Relaxed crystal structures

Cu4MnS4 (P-43m), relaxed in r2SCAN:
{"group": "P-43m", "cell": {"a": 5.351}, "sites": [["Mn", "1a", 0, 0, 0], ["Cu", "3c", 0, 0.5, 0.5], ["Cu", "1b", 0.5, 0.5, 0.5], ["S", "4e", 0.2495, 0.2495, 0.2495]]}
